Relaxed structures: Mo(110) on ZrSiO4(100) (zircon structure)

The metal film is strained to fit the substrate, and the learned potential PET-MAD placed it. DFT then relaxed the substrate's upper half and the film's two nearest planes, with the rest of the film rigid.

The substrate's slab alone (48 O, 12 Si and 12 Zr atoms), relaxed in r2SCAN+rVV10:
72
Lattice="5.9825 0 0 0 13.2147 0 0 0 28.6541" pbc="T T F"
O 2.499 1.651 5.501
O 3.483 4.954 5.5
O 2.499 8.258 5.501
O 3.483 11.562 5.5
O 4.843 0.46 6.547
O 4.842 2.841 6.546
O 1.14 3.763 6.546
O 1.141 6.144 6.547
O 4.843 7.068 6.547
O 4.842 9.449 6.546
O 1.14 10.371 6.546
O 1.141 12.751 6.547
Si 3.704 1.65 6.563
Si 2.279 4.953 6.563
Si 3.704 8.258 6.563
Si 2.279 11.561 6.563
Zr 0.819 1.65 6.723
Zr 5.163 4.954 6.722
Zr 0.819 8.258 6.723
Zr 5.163 11.561 6.722
O 2.723 1.651 7.91
O 3.261 4.954 7.909
O 2.723 8.258 7.91
O 3.261 11.562 7.909
O 0.336 1.653 8.768
O 5.646 4.955 8.768
O 0.336 8.26 8.768
O 5.646 11.562 8.768
O 4.164 0.434 9.986
Zr 2.243 1.652 9.986
Si 5.235 1.652 9.986
O 4.164 2.87 9.986
O 1.819 3.737 9.986
Si 0.748 4.956 9.986
Zr 3.739 4.956 9.986
O 1.819 6.174 9.986
O 4.164 7.041 9.986
Zr 2.243 8.259 9.986
Si 5.235 8.259 9.986
O 4.164 9.478 9.986
O 1.819 10.345 9.986
Si 0.748 11.563 9.986
Zr 3.739 11.563 9.986
O 1.819 12.781 9.986
O 0.337 1.652 11.204
O 5.645 4.956 11.204
O 0.337 8.259 11.204
O 5.645 11.563 11.204
O 2.724 1.651 12.06
O 3.259 4.956 12.06
O 2.724 8.259 12.06
O 3.259 11.564 12.06
Zr 0.819 1.65 13.249
Zr 5.164 4.953 13.25
Zr 0.819 8.257 13.249
Zr 5.164 11.56 13.25
O 4.842 0.46 13.425
Si 3.704 1.65 13.406
O 4.843 2.841 13.423
O 1.139 3.764 13.422
Si 2.279 4.953 13.407
O 1.141 6.144 13.424
O 4.842 7.067 13.425
Si 3.704 8.258 13.406
O 4.843 9.448 13.423
O 1.139 10.371 13.422
Si 2.279 11.56 13.407
O 1.141 12.751 13.424
O 2.499 1.649 14.469
O 3.484 4.951 14.47
O 2.499 8.257 14.469
O 3.484 11.558 14.47

The strained film alone (48 Mo atoms), relaxed in r2SCAN+rVV10:
48
Lattice="5.9825 0 0 0 13.2147 0 0 0 28.6541" pbc="T T F"
Mo 2.171 0.546 16.742
Mo 5.162 0.546 16.742
Mo 0.675 2.749 16.742
Mo 3.666 2.749 16.742
Mo 2.171 4.951 16.742
Mo 5.162 4.951 16.742
Mo 0.675 7.154 16.742
Mo 3.666 7.154 16.742
Mo 2.171 9.356 16.742
Mo 5.162 9.356 16.742
Mo 0.675 11.559 16.742
Mo 3.666 11.559 16.742
Mo 0.676 0.547 18.933
Mo 3.667 0.547 18.933
Mo 2.171 2.749 18.933
Mo 5.163 2.749 18.933
Mo 0.676 4.952 18.933
Mo 3.667 4.952 18.933
Mo 2.171 7.154 18.933
Mo 5.163 7.154 18.933
Mo 0.676 9.357 18.933
Mo 3.667 9.357 18.933
Mo 2.171 11.559 18.933
Mo 5.163 11.559 18.933
Mo 2.173 0.548 21.208
Mo 5.164 0.548 21.208
Mo 0.677 2.75 21.208
Mo 3.668 2.75 21.208
Mo 2.173 4.953 21.208
Mo 5.164 4.953 21.208
Mo 0.677 7.155 21.208
Mo 3.668 7.155 21.208
Mo 2.173 9.358 21.208
Mo 5.164 9.358 21.208
Mo 0.677 11.56 21.208
Mo 3.668 11.56 21.208
Mo 0.677 0.548 23.431
Mo 3.668 0.548 23.431
Mo 2.173 2.75 23.431
Mo 5.164 2.75 23.431
Mo 0.677 4.953 23.431
Mo 3.668 4.953 23.431
Mo 2.173 7.155 23.431
Mo 5.164 7.155 23.431
Mo 0.677 9.358 23.431
Mo 3.668 9.358 23.431
Mo 2.173 11.56 23.431
Mo 5.164 11.56 23.431
